Relaxed point defects in PdPtF8 (C2)

Each is one defect in a periodic cell, named by the atoms that it adds and removes. Nearby atoms may have rearranged, and its site needn't be the most stable one. Unless it was free, the lattice is the bulk crystal's, which may come from another functional.

O in place of one F atom (F47OPd6Pt6, charge +1, atomic moments summing to 1.8 μB), loosely relaxed in r2SCAN+rVV10:
60
Lattice="-0.0071 0 -9.503 -0.0035 8.3913 -4.7515 9.1473 -2.7971 -4.7486" pbc="T T T"
Pt 6.864 4.201 -16.626
F 7.955 2.722 -15.804
F 7.971 5.481 -15.805
F 5.663 4.127 -15.078
Pd 4.576 5.618 -14.242
F 8.065 -1.527 -13.439
F 8.039 1.319 -13.439
F 3.476 4.123 -13.426
F 8.05 4.07 -13.437
F 3.473 6.876 -13.438
F 5.755 -0.066 -12.716
F 5.744 2.672 -12.718
F 1.181 5.469 -12.707
F 5.759 5.524 -12.684
Pt 6.854 1.402 -11.887
Pt 2.281 4.19 -11.87
F 3.395 -0.099 -11.09
F 7.954 -0.072 -11.062
F 3.373 2.713 -11.049
F 7.972 2.66 -11.048
F 3.391 5.452 -11.022
F 7.957 5.518 -11.046
F 5.671 -1.512 -10.304
F 1.095 1.269 -10.313
F 5.663 1.325 -10.333
F 1.094 4.113 -10.317
F 5.67 4.06 -10.299
F 1.099 6.862 -10.309
Pd 9.137 0.004 -9.493
Pd 4.578 2.797 -9.502
Pd -0.003 5.605 -9.501
F 8.034 -1.463 -8.67
F 3.47 1.305 -8.663
F 8.062 1.277 -8.691
F 8.056 4.116 -8.678
F 3.49 6.899 -8.674
F 3.482 4.01 -8.602
F 1.214 -0.052 -7.951
F 5.747 -0.118 -7.936
F 1.173 2.646 -7.943
F 5.753 2.721 -7.925
F 1.184 5.512 -7.938
F 5.763 5.484 -7.946
Pt 6.858 -1.393 -7.11
Pt 2.302 1.406 -7.098
Pt 2.289 6.99 -7.129
F 3.355 -0.111 -6.316
F 7.945 -0.098 -6.283
O 3.336 2.633 -6.275
F 3.386 5.517 -6.293
F 1.07 1.291 -5.586
F 5.556 1.31 -5.62
F 1.149 4.01 -5.572
F 1.095 6.909 -5.582
F 5.675 -1.483 -5.548
Pd 4.562 -0.007 -4.754
F 3.446 1.311 -4.047
F 1.199 -0.113 -3.209
F 1.19 2.717 -3.194
Pd 0.007 0.003 -0.006

O in place of one F atom (F47OPd6Pt6, atomic moments summing to 0.9 μB), loosely relaxed in r2SCAN+rVV10:
60
Lattice="-0.0071 0 -9.503 -0.0035 8.3913 -4.7515 9.1473 -2.7971 -4.7486" pbc="T T T"
F 7.958 2.749 -15.785
F 7.948 5.483 -15.813
F 5.655 4.114 -15.079
Pd 4.544 5.596 -14.274
F 8.042 -1.529 -13.453
F 3.446 6.862 -13.469
F 8.064 1.347 -13.425
F 3.452 4.111 -13.445
F 8.083 4.116 -13.417
F 5.75 -0.067 -12.698
F 5.767 2.697 -12.708
F 1.17 5.489 -12.695
F 5.731 5.523 -12.718
Pt 6.862 1.403 -11.885
Pt 2.276 4.198 -11.882
F 3.345 -0.177 -11.1
F 7.954 -0.078 -11.066
F 3.376 2.719 -11.07
F 7.982 2.684 -11.068
F 3.388 5.482 -11.067
F 7.936 5.513 -11.066
F 5.639 -1.525 -10.328
F 1.081 1.263 -10.322
F 5.664 1.32 -10.335
F 1.1 4.138 -10.316
F 5.666 4.066 -10.312
F 1.127 6.915 -10.277
Pd 9.141 0.006 -9.505
Pd 4.566 2.802 -9.508
Pd 9.132 5.595 -9.511
Pd 0.051 5.645 -9.445
F 8.031 -1.474 -8.693
F 3.459 1.314 -8.698
F 8.044 1.273 -8.704
F 3.463 4.066 -8.703
F 8.039 4.109 -8.686
F 3.454 6.899 -8.703
F 1.174 -0.085 -7.957
F 5.74 -0.114 -7.959
F 1.166 2.671 -7.958
F 5.745 5.473 -7.956
F 5.758 2.711 -7.948
O 1.193 5.515 -7.923
Pt 2.222 6.931 -7.181
Pt 6.844 -1.402 -7.138
Pt 2.277 1.388 -7.139
Pt 6.857 4.186 -7.127
F 3.386 -0.08 -6.322
F 7.953 -0.126 -6.31
F 3.387 2.67 -6.32
F 3.355 5.478 -6.33
F 5.658 -1.48 -5.581
F 1.092 1.317 -5.58
F 5.669 1.266 -5.555
F 1.097 4.065 -5.559
F 1.074 6.892 -5.593
Pd 4.566 0.008 -4.756
F 3.473 1.278 -3.955
F 1.165 -0.113 -3.207
F 1.175 2.724 -3.191

O in place of one F atom (F47OPd6Pt6, charge -1), loosely relaxed in r2SCAN+rVV10:
60
Lattice="-0.0071 0 -9.503 -0.0035 8.3913 -4.7515 9.1473 -2.7971 -4.7486" pbc="T T T"
F 7.954 2.755 -15.803
F 7.955 5.49 -15.821
F 5.664 4.117 -15.068
Pd 4.551 5.604 -14.274
F 8.043 -1.539 -13.461
F 3.45 4.12 -13.455
F 3.455 6.87 -13.463
F 8.071 1.351 -13.409
F 8.089 4.121 -13.403
F 5.759 -0.074 -12.681
F 5.76 2.692 -12.689
F 1.171 5.49 -12.698
F 5.736 5.521 -12.699
Pt 6.866 1.4 -11.873
Pt 2.277 4.199 -11.878
F 3.372 -0.133 -11.066
F 7.956 -0.083 -11.066
F 3.372 2.721 -11.078
F 3.396 5.488 -11.08
F 7.943 5.501 -11.071
F 7.963 2.685 -11.042
F 5.667 -1.517 -10.304
F 1.086 1.257 -10.313
F 5.672 1.318 -10.32
F 1.11 4.13 -10.318
F 5.652 4.074 -10.293
F 1.135 6.923 -10.288
Pd 4.551 2.806 -9.496
Pd 9.141 5.577 -9.512
Pd 0.078 5.658 -9.42
F 8.033 -1.481 -8.684
F 3.453 1.311 -8.693
F 8.049 1.266 -8.697
F 3.406 4.069 -8.718
F 8.033 4.102 -8.689
F 3.458 6.899 -8.71
F 1.176 -0.097 -7.945
F 5.748 -0.11 -7.935
F 1.15 2.65 -7.941
F 5.748 2.715 -7.926
O 1.252 5.469 -7.936
F 5.739 5.486 -7.935
Pt 2.244 6.943 -7.176
Pt 6.853 -1.409 -7.125
Pt 2.277 1.377 -7.132
Pt 6.859 4.183 -7.122
F 3.4 -0.083 -6.325
F 7.962 -0.124 -6.308
F 3.388 2.667 -6.319
F 3.367 5.488 -6.332
F 5.672 -1.487 -5.563
F 1.098 1.309 -5.566
F 1.09 4.063 -5.568
F 1.069 6.879 -5.601
F 5.684 1.268 -5.538
Pd -0.002 2.797 -4.752
Pd 4.574 0.001 -4.743
F 3.477 1.278 -3.956
F 1.171 -0.114 -3.207
F 1.183 2.72 -3.181
